Relaxed surfaces of Zn2RhFe3O8 (R-3m)

Miller indices refer to the conventional cell with roughly a = 6.0 Å, c = 14.6 Å. A slab's termination, or an adsorbate's site, needn't be the most stable one. Unless it was free, the lattice is the bulk crystal's, which may come from another functional.

A (01-12) slab (24 Fe, 64 O, 8 Rh and 16 Zn atoms), relaxed in r2SCAN+U with the first 52 atoms held:
112
Lattice="11.9541 0 0 0 11.972 0 0 0 22.7991" pbc="T T F"
O 4.478 1.392 9
O 10.455 1.392 9
O 4.478 4.594 9
O 10.455 4.594 9
O 4.478 7.378 9
O 10.455 7.378 9
O 4.478 10.58 9
O 10.455 10.58 9
Rh 0.009 0 9.084
Fe 2.997 0 9.084
Rh 5.986 0 9.084
Fe 8.975 0 9.084
Rh 0.009 5.986 9.084
Fe 2.997 5.986 9.084
Rh 5.986 5.986 9.084
Fe 8.975 5.986 9.084
O 1.517 1.392 9.167
O 7.494 1.392 9.167
O 1.517 4.594 9.167
O 7.494 4.594 9.167
O 1.517 7.378 9.167
O 7.494 7.378 9.167
O 1.517 10.58 9.167
O 7.494 10.58 9.167
Zn 4.514 2.993 10.158
Zn 10.491 2.993 10.158
Zn 4.514 8.979 10.158
Zn 10.491 8.979 10.158
O 0.123 0 11.134
O 2.867 0 11.109
O 6.1 0 11.134
O 8.844 0 11.109
O 0.123 5.986 11.134
O 2.867 5.986 11.109
O 6.1 5.986 11.134
O 8.844 5.986 11.109
Fe 1.499 1.496 11.198
Fe 7.476 1.496 11.198
Fe 1.499 4.489 11.198
Fe 7.476 4.489 11.198
Fe 1.499 7.482 11.198
Fe 7.476 7.482 11.198
Fe 1.499 10.475 11.198
Fe 7.476 10.475 11.198
O 0.13 2.993 11.288
O 2.875 2.993 11.263
O 6.107 2.993 11.288
O 8.852 2.993 11.263
O 0.13 8.979 11.288
O 2.875 8.979 11.263
O 6.107 8.979 11.288
O 8.852 8.979 11.263
Zn 1.513 0.007 6.601
Zn 7.492 5.979 6.6
O 3.245 0.001 6.924
O 11.737 0.001 6.933
O 3.175 2.916 6.89
O 11.797 2.915 6.875
O 5.822 3.073 6.876
O 9.153 3.068 6.891
O 5.762 5.984 6.934
O 9.223 5.984 6.924
O 5.819 8.901 6.876
O 9.152 8.902 6.89
O 3.177 9.054 6.892
O 11.799 9.058 6.877
O 5.79 0.001 7.045
O 11.768 5.988 7.045
Fe 4.629 1.582 7.052
Fe 10.355 1.585 7.053
Fe 4.378 4.4 7.053
Fe 10.605 4.406 7.053
O 3.225 5.985 7.088
Fe 4.378 7.567 7.053
Fe 10.603 7.57 7.052
Fe 4.625 10.391 7.052
Fe 10.355 10.388 7.052
O 9.201 11.97 7.089
Zn 7.479 2.948 7.875
Zn 1.499 3.041 7.874
Zn 1.501 8.933 7.872
Zn 7.475 9.026 7.872
Zn 10.51 0 12.326
Zn 4.531 5.986 12.33
Zn 4.418 0 12.368
Zn 10.395 5.986 12.366
O 1.495 1.705 13.167
Fe 11.857 2.868 13.231
Rh 3.076 2.95 13.233
Rh 9.053 3.037 13.233
Fe 5.883 3.116 13.231
O 7.473 4.282 13.167
O 7.47 7.689 13.168
Fe 5.88 8.855 13.23
Rh 9.05 8.934 13.233
Rh 3.073 9.023 13.233
Fe 11.855 9.104 13.23
O 1.493 10.27 13.167
O 4.585 1.665 13.349
O 7.48 1.709 13.308
O 1.497 4.274 13.311
O 1.495 7.699 13.314
O 4.585 10.306 13.348
O 7.479 10.263 13.309
O 10.469 1.594 13.431
O 10.565 4.322 13.352
O 4.497 4.387 13.427
O 4.492 7.584 13.428
O 10.563 7.649 13.35
O 10.467 10.376 13.43
Zn 7.766 0 13.705
Zn 1.737 5.986 13.708

A (01-12) slab (24 Fe, 64 O, 8 Rh and 16 Zn atoms), relaxed in r2SCAN+U with the first 30 atoms held:
112
Lattice="11.9541 0 0 0 11.972 0 0 0 22.7991" pbc="T T F"
Zn 7.766 0 6.598
Zn 1.737 5.986 6.596
O 10.469 1.594 6.873
O 4.497 4.387 6.877
O 4.492 7.584 6.875
O 10.467 10.376 6.874
O 4.585 1.665 6.954
O 7.48 1.709 6.995
O 1.497 4.274 6.992
O 10.565 4.322 6.951
O 10.563 7.649 6.953
O 1.495 7.699 6.99
O 4.585 10.306 6.955
O 7.479 10.263 6.994
O 1.495 1.705 7.136
Fe 11.857 2.868 7.072
Rh 3.076 2.95 7.07
Rh 9.053 3.037 7.07
Fe 5.883 3.116 7.072
O 7.473 4.282 7.137
O 7.47 7.689 7.135
Fe 5.88 8.855 7.073
Rh 9.05 8.934 7.07
Rh 3.073 9.023 7.07
Fe 11.855 9.104 7.073
O 1.493 10.27 7.136
Zn 4.418 0 7.935
Zn 10.395 5.986 7.937
Zn 10.51 0 7.977
Zn 4.531 5.986 7.973
O 2.876 3.02 9.025
O 8.853 2.966 9.026
O 2.875 8.952 9.025
O 8.853 9.005 9.025
O 6.11 0 9.095
O 8.804 0 9.106
Fe 1.499 1.475 9.055
O 0.136 2.977 9.062
O 6.114 3.009 9.062
Fe 7.475 4.511 9.055
O 0.134 5.986 9.093
O 2.827 5.986 9.107
Fe 7.475 7.46 9.055
O 0.136 8.996 9.063
O 6.113 8.963 9.062
Fe 1.498 10.498 9.055
Fe 7.439 10.468 9.15
O 0.125 0 9.21
O 2.888 0 9.172
Fe 7.44 1.504 9.15
Fe 1.464 4.482 9.151
O 6.101 5.986 9.209
O 8.865 5.986 9.173
Fe 1.464 7.491 9.151
Zn 4.515 3.004 10.124
Zn 10.492 2.982 10.124
Zn 4.515 8.968 10.123
Zn 10.491 8.99 10.124
Fe 3.029 0 11.132
O 7.484 1.418 11.145
O 1.507 4.568 11.145
Fe 9.006 5.986 11.133
O 1.507 7.404 11.145
O 7.484 10.554 11.145
Rh 5.991 0 11.178
Rh 11.935 0 11.225
O 1.534 1.355 11.202
O 4.49 1.385 11.229
O 10.423 1.378 11.223
O 4.446 4.608 11.223
O 7.511 4.632 11.202
O 10.467 4.601 11.229
Rh 0.015 5.986 11.177
Rh 5.958 5.986 11.225
O 7.511 7.34 11.202
O 4.446 7.365 11.223
O 10.467 7.371 11.229
O 1.534 10.618 11.202
O 4.49 10.587 11.229
O 10.423 10.594 11.223
Fe 8.915 0 11.265
Fe 2.939 5.986 11.264
Zn 1.508 3.008 12.426
Zn 7.485 2.978 12.426
Zn 1.508 8.965 12.426
Zn 7.485 8.993 12.426
O 5.811 0 13.198
O 9.208 0 13.203
Fe 4.625 1.573 13.198
Fe 10.373 1.587 13.194
Fe 4.396 4.399 13.194
Fe 10.602 4.413 13.198
O 3.231 5.986 13.202
O 11.788 5.986 13.197
Fe 4.396 7.573 13.194
Fe 10.602 7.559 13.198
Fe 4.625 10.399 13.198
Fe 10.373 10.385 13.194
O 3.283 0 13.368
O 11.739 0 13.362
O 3.191 2.919 13.376
O 11.793 2.921 13.386
O 5.816 3.065 13.385
O 9.168 3.068 13.376
O 5.762 5.986 13.362
O 9.26 5.986 13.368
O 5.816 8.907 13.386
O 9.168 8.905 13.375
O 3.191 9.053 13.376
O 11.793 9.051 13.385
Zn 1.536 0.001 13.618
Zn 7.513 5.985 13.618

A (01-12) slab with OH added as an adsorbate (24 Fe, 1 H, 65 O, 8 Rh and 16 Zn atoms, net moment 0.9 μB), relaxed in r2SCAN+U with the first 30 atoms held:
114
Lattice="11.9541 0 0 0 11.972 0 0 0 22.7991" pbc="T T F"
Zn 1.513 0.007 6.596
Zn 7.492 5.979 6.596
O 3.245 0.001 6.919
O 11.737 0.001 6.929
O 3.175 2.916 6.886
O 11.797 2.915 6.871
O 5.822 3.073 6.872
O 9.153 3.068 6.887
O 5.762 5.984 6.93
O 9.223 5.984 6.92
O 5.819 8.901 6.871
O 9.152 8.902 6.886
O 3.177 9.054 6.888
O 11.799 9.058 6.873
O 5.79 0.001 7.041
Fe 4.629 1.582 7.048
Fe 10.355 1.585 7.049
Fe 4.378 4.4 7.049
Fe 10.605 4.406 7.049
O 11.768 5.988 7.041
Fe 4.378 7.567 7.049
Fe 10.603 7.57 7.048
Fe 4.625 10.391 7.048
Fe 10.355 10.388 7.048
O 3.225 5.985 7.084
O 9.201 11.97 7.085
Zn 7.479 2.948 7.871
Zn 1.499 3.041 7.87
Zn 1.501 8.933 7.868
Zn 7.475 9.026 7.868
Fe 8.911 0.016 9.003
Rh 11.943 0.007 9.036
O 4.481 1.401 9.02
O 10.43 1.392 9.025
O 4.455 4.594 9.04
O 10.454 4.606 9.026
Fe 2.966 5.976 9.019
O 4.445 7.361 9.032
O 10.455 7.371 9.023
O 4.476 10.589 9.013
O 10.427 10.593 9.024
Fe 3.017 0.012 9.115
Rh 5.971 0.012 9.064
O 1.532 1.371 9.08
O 7.468 1.419 9.145
O 1.501 4.585 9.12
O 7.509 4.62 9.115
Rh 5.966 5.982 9.065
Fe 8.989 5.985 9.146
Rh 11.949 5.99 9.084
O 7.507 7.348 9.107
O 1.51 7.382 9.107
O 1.533 10.614 9.078
O 7.47 10.571 9.087
Zn 10.475 2.989 10.132
Zn 4.488 8.975 10.112
Zn 10.456 8.998 10.136
Zn 4.536 2.995 10.157
O 0.15 0.022 11.039
O 2.907 0.007 11.099
O 6.08 0.009 11.119
Fe 1.439 4.476 11.094
O 6.106 5.973 11.092
O 8.85 6 11.143
Fe 1.448 7.498 11.076
O 6.1 8.929 11.147
O 0.142 8.993 11.147
Fe 7.408 10.481 11.067
O 8.815 11.962 11.066
Fe 1.528 1.477 11.238
Fe 7.456 1.455 11.192
O 0.131 2.977 11.185
O 6.131 2.974 11.235
O 0.104 5.999 11.193
O 2.804 5.985 11.171
Fe 7.471 7.462 11.232
O 2.866 8.954 11.247
Fe 1.511 10.518 11.211
O 2.884 3.036 11.26
O 8.864 2.952 11.282
Fe 7.481 4.495 11.262
O 8.862 8.962 11.28
Zn 10.479 0.092 12.142
Zn 4.501 5.971 12.296
Zn 4.461 0.013 12.362
Zn 10.357 6.064 12.456
O 7.328 10.376 13.036
Fe 5.828 8.934 13.125
Fe 11.829 9.093 13.105
O 1.45 10.279 13.141
O 10.47 10.418 13.14
O 1.474 1.71 13.157
Fe 11.836 2.91 13.159
Rh 3.067 2.956 13.22
Fe 5.899 3.042 13.208
Rh 9.046 2.978 13.24
O 7.461 4.224 13.193
O 7.468 7.819 13.2
Rh 3.024 9.014 13.206
O 7.559 1.535 13.296
O 1.472 4.251 13.261
O 10.532 4.336 13.328
O 4.485 7.61 13.345
O 1.424 7.72 13.252
Rh 8.921 9.149 13.273
O 4.515 10.311 13.311
O 10.492 1.584 13.386
O 4.573 1.661 13.35
O 4.527 4.349 13.366
O 10.439 7.785 13.395
Zn 1.655 5.989 13.547
Zn 8.079 11.846 14.023
O 8.751 10.271 15.062
H 9.655 10.415 15.368

A (01-12) slab with OH added as an adsorbate (24 Fe, 1 H, 65 O, 8 Rh and 16 Zn atoms, net moment 1 μB), relaxed in r2SCAN+U with the first 30 atoms held:
114
Lattice="11.9541 0 0 0 11.972 0 0 0 22.7991" pbc="T T F"
Zn 1.513 0.007 6.596
Zn 7.492 5.979 6.596
O 3.245 0.001 6.919
O 11.737 0.001 6.929
O 3.175 2.916 6.886
O 11.797 2.915 6.871
O 5.822 3.073 6.872
O 9.153 3.068 6.887
O 5.762 5.984 6.93
O 9.223 5.984 6.92
O 5.819 8.901 6.871
O 9.152 8.902 6.886
O 3.177 9.054 6.888
O 11.799 9.058 6.873
O 5.79 0.001 7.041
Fe 4.629 1.582 7.048
Fe 10.355 1.585 7.049
Fe 4.378 4.4 7.049
Fe 10.605 4.406 7.049
O 11.768 5.988 7.041
Fe 4.378 7.567 7.049
Fe 10.603 7.57 7.048
Fe 4.625 10.391 7.048
Fe 10.355 10.388 7.048
O 3.225 5.985 7.084
O 9.201 11.97 7.085
Zn 7.479 2.948 7.871
Zn 1.499 3.041 7.87
Zn 1.501 8.933 7.868
Zn 7.475 9.026 7.868
Fe 8.91 0.014 9.002
Rh 11.941 0.01 9.036
O 4.479 1.403 9.022
O 10.43 1.395 9.024
O 4.449 4.592 9.042
O 10.457 4.605 9.024
Fe 2.969 5.982 9.019
O 4.446 7.364 9.034
O 10.458 7.366 9.02
O 4.474 10.588 9.014
O 10.431 10.594 9.021
Fe 3.022 0.012 9.112
Rh 5.97 0.012 9.063
O 1.533 1.374 9.083
O 7.468 1.418 9.147
O 1.506 4.586 9.118
O 7.505 4.613 9.115
Rh 5.964 5.979 9.065
Fe 8.984 5.989 9.149
Rh 11.951 5.988 9.083
O 7.503 7.339 9.098
O 1.509 7.386 9.109
O 1.532 10.616 9.079
O 7.466 10.573 9.088
Zn 10.472 2.992 10.133
Zn 4.497 8.976 10.121
Zn 10.444 8.993 10.13
Zn 4.543 2.996 10.158
O 0.145 0.031 11.042
O 2.901 0.007 11.098
Fe 1.442 4.487 11.086
O 6.107 5.967 11.092
O 8.858 5.969 11.14
Fe 1.43 7.507 11.076
Fe 7.442 10.454 11.074
O 6.089 11.97 11.113
O 8.829 11.958 11.06
Fe 7.461 1.434 11.197
Fe 1.526 1.483 11.223
O 0.134 2.986 11.184
O 6.136 2.961 11.239
O 0.104 6.001 11.195
O 2.801 5.995 11.175
O 6.096 8.936 11.167
O 8.848 8.929 11.242
O 0.128 9.008 11.151
O 2.858 8.966 11.247
Fe 1.494 10.524 11.196
O 8.865 2.939 11.289
O 2.886 3.038 11.262
Fe 7.481 4.488 11.25
Fe 7.486 7.455 11.264
Zn 10.474 0.097 12.156
Zn 4.475 0.009 12.337
Zn 4.506 5.983 12.292
Zn 10.35 6.076 12.462
O 7.332 10.414 13.04
Fe 5.87 8.938 13.143
Fe 11.789 9.109 13.114
O 1.457 10.279 13.139
O 1.484 1.719 13.153
Fe 11.847 2.929 13.154
Rh 3.071 2.953 13.219
Fe 5.914 3.034 13.209
Rh 9.046 2.972 13.247
O 7.469 4.218 13.195
O 1.431 7.735 13.24
O 7.449 7.803 13.219
Rh 3.019 9.041 13.203
O 10.468 10.458 13.202
O 7.566 1.525 13.308
O 4.566 1.659 13.34
O 1.484 4.261 13.264
O 10.527 4.337 13.325
O 4.454 7.639 13.332
Rh 8.914 9.192 13.258
O 4.499 10.312 13.313
O 10.507 1.604 13.382
O 4.53 4.342 13.353
O 10.446 7.794 13.379
Zn 1.669 6.003 13.537
Zn 8.072 11.85 14.109
O 8.663 10.316 15.15
H 9.536 10.43 15.54

A (01-12) slab (24 Fe, 64 O, 8 Rh and 16 Zn atoms), relaxed in r2SCAN+U with the first 30 atoms held:
112
Lattice="11.9541 0 0 0 11.972 0 0 0 22.7991" pbc="T T F"
Zn 1.513 0.007 6.596
Zn 7.492 5.979 6.596
O 3.245 0.001 6.919
O 11.737 0.001 6.929
O 3.175 2.916 6.886
O 11.797 2.915 6.871
O 5.822 3.073 6.872
O 9.153 3.068 6.887
O 5.762 5.984 6.93
O 9.223 5.984 6.92
O 5.819 8.901 6.871
O 9.152 8.902 6.886
O 3.177 9.054 6.888
O 11.799 9.058 6.873
O 5.79 0.001 7.041
Fe 4.629 1.582 7.048
Fe 10.355 1.585 7.049
Fe 4.378 4.4 7.049
Fe 10.605 4.406 7.049
O 11.768 5.988 7.041
Fe 4.378 7.567 7.049
Fe 10.603 7.57 7.048
Fe 4.625 10.391 7.048
Fe 10.355 10.388 7.048
O 3.225 5.985 7.084
O 9.201 11.97 7.085
Zn 7.479 2.948 7.871
Zn 1.499 3.041 7.87
Zn 1.501 8.933 7.868
Zn 7.475 9.026 7.868
Fe 8.93 0 9.015
Rh 11.945 0 9.041
O 4.486 1.388 9.018
O 10.424 1.38 9.031
O 4.444 4.599 9.033
O 10.459 4.602 9.018
Fe 2.959 5.986 9.022
O 4.444 7.371 9.033
O 10.459 7.371 9.018
O 4.485 10.585 9.018
O 10.425 10.592 9.031
Fe 3.016 0 9.12
Rh 5.979 0 9.072
O 1.534 1.363 9.082
O 7.486 1.404 9.121
O 1.502 4.582 9.118
O 7.502 4.625 9.084
Rh 0 5.987 9.076
Rh 5.957 5.986 9.05
Fe 8.984 5.987 9.122
O 7.501 7.348 9.083
O 1.503 7.391 9.118
O 1.534 10.61 9.082
O 7.485 10.568 9.12
Zn 4.506 2.998 10.135
Zn 10.48 2.988 10.125
Zn 4.504 8.974 10.132
Zn 10.479 8.985 10.124
O 0.155 0.001 11.048
O 2.915 0 11.104
O 6.102 0.001 11.15
Fe 7.419 1.515 11.109
Fe 1.447 4.468 11.097
O 6.093 5.986 11.067
O 8.873 5.987 11.102
Fe 1.447 7.505 11.096
Fe 7.417 10.457 11.107
O 8.797 0 11.183
Fe 1.529 1.468 11.238
O 0.131 2.963 11.181
O 6.11 3.012 11.189
O 8.852 2.973 11.243
Fe 7.477 4.524 11.235
O 0.124 5.986 11.168
O 2.807 5.986 11.163
Fe 7.476 7.449 11.233
O 0.131 9.009 11.181
O 6.108 8.96 11.187
O 8.851 9.001 11.243
Fe 1.528 10.504 11.239
O 2.876 3.025 11.255
O 2.875 8.947 11.254
Zn 10.552 0.001 12.218
Zn 4.499 5.986 12.29
Zn 4.459 0 12.386
Zn 10.403 5.987 12.379
O 1.464 1.696 13.158
O 7.481 1.695 13.228
Fe 11.825 2.874 13.156
Rh 3.053 2.96 13.215
Rh 9.03 3.029 13.201
Fe 5.88 3.082 13.171
O 7.454 4.287 13.156
O 7.452 7.684 13.155
Fe 5.877 8.89 13.169
Rh 9.027 8.943 13.202
Rh 3.05 9.013 13.214
Fe 11.823 9.099 13.156
O 1.462 10.277 13.158
O 7.476 10.275 13.227
O 4.568 1.677 13.324
O 1.454 4.25 13.254
O 10.556 4.315 13.327
O 1.451 7.724 13.256
O 10.553 7.658 13.328
O 4.565 10.295 13.322
O 10.439 1.574 13.368
O 4.5 4.367 13.364
O 4.497 7.606 13.363
O 10.437 10.4 13.367
Zn 8.1 11.97 13.491
Zn 1.634 5.987 13.563

A (01-12) slab with O added as an adsorbate (24 Fe, 65 O, 8 Rh and 16 Zn atoms, net moment 2 μB), relaxed in r2SCAN+U with the first 30 atoms held:
113
Lattice="11.9541 0 0 0 11.972 0 0 0 22.7991" pbc="T T F"
Zn 1.513 0.007 6.596
Zn 7.492 5.979 6.596
O 3.245 0.001 6.919
O 11.737 0.001 6.929
O 3.175 2.916 6.886
O 11.797 2.915 6.871
O 5.822 3.073 6.872
O 9.153 3.068 6.887
O 5.762 5.984 6.93
O 9.223 5.984 6.92
O 5.819 8.901 6.871
O 9.152 8.902 6.886
O 3.177 9.054 6.888
O 11.799 9.058 6.873
O 5.79 0.001 7.041
Fe 4.629 1.582 7.048
Fe 10.355 1.585 7.049
Fe 4.378 4.4 7.049
Fe 10.605 4.406 7.049
O 11.768 5.988 7.041
Fe 4.378 7.567 7.049
Fe 10.603 7.57 7.048
Fe 4.625 10.391 7.048
Fe 10.355 10.388 7.048
O 3.225 5.985 7.084
O 9.201 11.97 7.085
Zn 7.479 2.948 7.871
Zn 1.499 3.041 7.87
Zn 1.501 8.933 7.868
Zn 7.475 9.026 7.868
Fe 8.911 0.02 9
Rh 11.943 0.008 9.034
O 4.481 1.403 9.021
O 10.431 1.394 9.024
O 4.453 4.594 9.041
O 10.455 4.603 9.026
Fe 2.962 5.976 9.019
O 4.443 7.358 9.031
O 10.452 7.374 9.024
O 4.475 10.59 9.012
O 10.427 10.593 9.023
Fe 3.019 0.017 9.114
Rh 5.97 0.013 9.064
O 1.533 1.371 9.08
O 7.467 1.42 9.146
O 1.498 4.585 9.124
O 7.509 4.619 9.117
Rh 5.965 5.98 9.066
Fe 8.991 5.981 9.145
Rh 11.946 5.991 9.086
O 7.507 7.345 9.105
O 1.506 7.384 9.11
O 1.533 10.614 9.078
O 7.469 10.573 9.077
Zn 10.476 2.988 10.135
Zn 4.479 8.974 10.109
Zn 10.433 9.004 10.146
Zn 4.54 2.996 10.16
O 0.152 0.024 11.037
Fe 7.417 10.465 11.047
O 2.909 0.006 11.098
O 6.084 0.002 11.12
Fe 1.438 4.476 11.099
O 6.11 5.971 11.093
O 8.855 5.993 11.143
Fe 1.438 7.5 11.078
O 6.089 8.925 11.143
O 8.816 11.958 11.057
Fe 7.457 1.446 11.2
Fe 1.532 1.478 11.242
O 0.131 2.977 11.191
O 6.134 2.967 11.24
O 0.096 6.001 11.2
O 2.797 5.989 11.173
Fe 7.48 7.466 11.217
O 0.129 8.995 11.153
O 2.858 8.952 11.247
Fe 1.51 10.518 11.198
O 8.867 2.946 11.286
O 2.886 3.038 11.261
Fe 7.482 4.49 11.267
O 8.836 8.963 11.281
Zn 10.478 0.097 12.125
Zn 4.499 5.97 12.29
Zn 4.466 0.009 12.362
Zn 10.35 6.048 12.453
O 7.334 10.378 13.019
Fe 5.824 8.925 13.115
Fe 11.836 9.123 13.112
O 1.45 10.288 13.134
O 10.457 10.415 13.111
O 1.476 1.711 13.159
Fe 11.838 2.907 13.166
Rh 3.071 2.956 13.22
Fe 5.899 3.041 13.214
Rh 9.051 2.966 13.245
O 7.464 4.211 13.198
O 7.471 7.814 13.208
Rh 3.021 9.014 13.205
O 7.588 1.512 13.304
O 4.578 1.659 13.35
O 1.475 4.253 13.261
O 10.535 4.333 13.337
O 4.483 7.608 13.342
O 1.406 7.725 13.256
O 4.519 10.304 13.308
O 10.495 1.573 13.384
O 4.531 4.35 13.363
O 10.408 7.797 13.393
Rh 8.923 9.138 13.358
Zn 1.642 5.993 13.55
Zn 8.14 11.802 13.999
O 8.733 9.952 14.964

A (01-12) slab with O added as an adsorbate (24 Fe, 65 O, 8 Rh and 16 Zn atoms), relaxed in r2SCAN+U with the first 30 atoms held:
113
Lattice="11.9541 0 0 0 11.972 0 0 0 22.7991" pbc="T T F"
Zn 1.513 0.007 6.596
Zn 7.492 5.979 6.596
O 3.245 0.001 6.919
O 11.737 0.001 6.929
O 3.175 2.916 6.886
O 11.797 2.915 6.871
O 5.822 3.073 6.872
O 9.153 3.068 6.887
O 5.762 5.984 6.93
O 9.223 5.984 6.92
O 5.819 8.901 6.871
O 9.152 8.902 6.886
O 3.177 9.054 6.888
O 11.799 9.058 6.873
O 5.79 0.001 7.041
Fe 4.629 1.582 7.048
Fe 10.355 1.585 7.049
Fe 4.378 4.4 7.049
Fe 10.605 4.406 7.049
O 11.768 5.988 7.041
Fe 4.378 7.567 7.049
Fe 10.603 7.57 7.048
Fe 4.625 10.391 7.048
Fe 10.355 10.388 7.048
O 3.225 5.985 7.084
O 9.201 11.97 7.085
Zn 7.479 2.948 7.871
Zn 1.499 3.041 7.87
Zn 1.501 8.933 7.868
Zn 7.475 9.026 7.868
O 4.488 1.385 9.016
O 10.428 1.373 9.03
O 4.45 4.606 9.029
O 10.446 4.6 9.017
Fe 2.925 5.987 9.011
Rh 5.963 5.989 9.043
O 4.446 7.37 9.033
O 10.448 7.379 9.02
O 4.486 10.587 9.019
O 10.431 10.588 9.034
Rh 0.002 11.965 9.031
Fe 8.93 11.964 9.01
Fe 3.018 0.001 9.134
Rh 5.978 0.001 9.072
O 1.536 1.352 9.077
O 7.482 1.408 9.121
O 1.484 4.583 9.121
O 7.501 4.621 9.108
Fe 8.988 5.988 9.137
Rh 11.942 5.992 9.071
O 1.49 7.397 9.148
O 7.505 7.354 9.097
O 1.541 10.602 9.094
O 7.485 10.571 9.13
Zn 4.502 2.999 10.122
Zn 10.461 2.988 10.114
Zn 4.513 8.978 10.126
Zn 10.502 8.982 10.131
O 0.206 11.953 11.028
O 6.082 0.018 11.148
Fe 7.411 1.502 11.099
Fe 1.426 4.476 11.13
O 0.095 5.984 11.134
O 2.835 5.969 11.122
O 6.117 6.002 11.056
O 8.873 5.99 11.13
Fe 7.412 10.491 11.133
O 2.917 11.962 11.129
O 8.817 0.02 11.168
Fe 1.538 1.475 11.244
O 0.097 2.942 11.184
O 2.855 2.966 11.185
O 6.085 3.022 11.233
O 8.826 2.975 11.249
Fe 1.44 7.449 11.184
Fe 7.504 7.48 11.24
O 0.134 8.992 11.223
O 6.11 8.983 11.2
O 8.86 9.026 11.244
Fe 1.558 10.467 11.249
Fe 7.478 4.532 11.255
O 2.889 8.922 11.265
Zn 10.628 0.007 12.124
Zn 4.516 6.185 12.117
Zn 4.452 0.052 12.424
Zn 10.443 5.992 12.407
Fe 11.798 2.908 13.146
O 1.384 4.366 13.134
O 7.471 1.616 13.218
O 1.434 1.77 13.183
Fe 5.967 2.946 13.207
Rh 8.977 3.015 13.209
Rh 2.974 3.092 13.178
O 7.389 4.286 13.192
O 7.446 7.731 13.165
Rh 3.043 9.007 13.225
Fe 5.897 8.972 13.182
Rh 9.019 8.982 13.202
Fe 11.815 9.088 13.184
O 1.436 10.238 13.186
O 7.514 10.369 13.207
O 4.515 1.781 13.328
O 10.492 4.298 13.344
O 1.536 7.587 13.251
O 4.547 10.332 13.341
O 10.363 1.532 13.363
O 4.388 4.527 13.392
O 4.523 7.643 13.359
O 10.539 7.677 13.352
O 10.417 10.459 13.365
Zn 8.504 0.012 13.473
Zn 2.234 5.955 13.87
O 3.685 4.844 14.644

A (01-12) slab with O added as an adsorbate (24 Fe, 65 O, 8 Rh and 16 Zn atoms, net moment 2 μB), relaxed in r2SCAN+U with the first 30 atoms held:
113
Lattice="11.9541 0 0 0 11.972 0 0 0 22.7991" pbc="T T F"
Zn 1.513 0.007 6.596
Zn 7.492 5.979 6.596
O 3.245 0.001 6.919
O 11.737 0.001 6.929
O 3.175 2.916 6.886
O 11.797 2.915 6.871
O 5.822 3.073 6.872
O 9.153 3.068 6.887
O 5.762 5.984 6.93
O 9.223 5.984 6.92
O 5.819 8.901 6.871
O 9.152 8.902 6.886
O 3.177 9.054 6.888
O 11.799 9.058 6.873
O 5.79 0.001 7.041
Fe 4.629 1.582 7.048
Fe 10.355 1.585 7.049
Fe 4.378 4.4 7.049
Fe 10.605 4.406 7.049
O 11.768 5.988 7.041
Fe 4.378 7.567 7.049
Fe 10.603 7.57 7.048
Fe 4.625 10.391 7.048
Fe 10.355 10.388 7.048
O 3.225 5.985 7.084
O 9.201 11.97 7.085
Zn 7.479 2.948 7.871
Zn 1.499 3.041 7.87
Zn 1.501 8.933 7.868
Zn 7.475 9.026 7.868
Fe 8.938 -0.001 9.016
O 4.485 1.386 9.019
O 10.423 1.386 9.03
O 4.447 4.601 9.032
O 10.462 4.6 9.019
Fe 2.961 5.983 9.018
Rh 5.961 5.988 9.05
O 4.445 7.371 9.033
O 10.461 7.373 9.02
O 4.483 10.588 9.018
O 10.423 10.583 9.032
Rh 11.934 11.971 9.047
Fe 3.012 0.005 9.114
Rh 5.98 -0.001 9.076
O 1.525 1.362 9.08
O 7.482 1.404 9.114
O 1.504 4.583 9.116
O 7.505 4.626 9.08
Rh 0 5.988 9.076
Fe 8.992 5.985 9.113
O 7.504 7.35 9.083
O 1.508 7.387 9.108
O 1.529 10.612 9.077
O 7.479 10.568 9.112
Zn 4.5 2.997 10.132
Zn 10.474 2.987 10.134
Zn 4.506 8.977 10.13
Zn 10.439 8.983 10.165
O 2.898 0 11.094
O 8.789 0.001 11.143
Fe 7.423 1.511 11.093
Fe 1.444 4.467 11.094
O 6.108 5.999 11.065
O 8.874 5.985 11.092
Fe 1.45 7.502 11.08
Fe 7.465 10.431 11.085
O 0.118 11.97 11.063
Fe 1.501 1.461 11.232
O 0.13 2.971 11.18
O 2.87 3.019 11.248
O 6.109 3.014 11.179
Fe 7.478 4.527 11.23
O 0.121 5.989 11.17
O 2.807 5.986 11.16
Fe 7.509 7.473 11.211
O 0.14 8.999 11.164
O 2.874 8.951 11.25
O 6.11 8.957 11.184
Fe 1.505 10.51 11.211
O 6.116 11.955 11.171
O 8.846 2.963 11.253
O 8.847 8.997 11.285
Zn 10.462 0.006 12.255
Zn 4.511 5.984 12.259
Zn 4.432 0 12.361
Zn 10.393 5.984 12.368
O 7.453 4.29 13.149
Fe 11.866 9.087 13.14
O 1.472 10.285 13.14
O 1.474 1.694 13.151
Fe 11.839 2.883 13.161
Rh 3.055 2.954 13.207
Rh 9.031 3.026 13.211
Fe 5.862 3.105 13.157
O 1.471 4.254 13.248
O 1.46 7.716 13.249
O 7.459 7.68 13.158
Fe 5.848 8.867 13.155
Rh 3.05 9.017 13.208
O 4.576 1.669 13.313
O 7.438 1.733 13.255
O 10.548 4.315 13.313
O 10.518 7.692 13.266
O 7.431 10.242 13.269
O 4.569 10.3 13.314
O 10.448 10.33 13.296
O 10.465 1.6 13.358
O 4.484 4.384 13.358
O 4.477 7.587 13.359
Rh 8.992 8.944 13.432
Zn 7.609 0.004 13.598
Zn 1.733 5.985 13.552
O 8.915 8.933 15.167
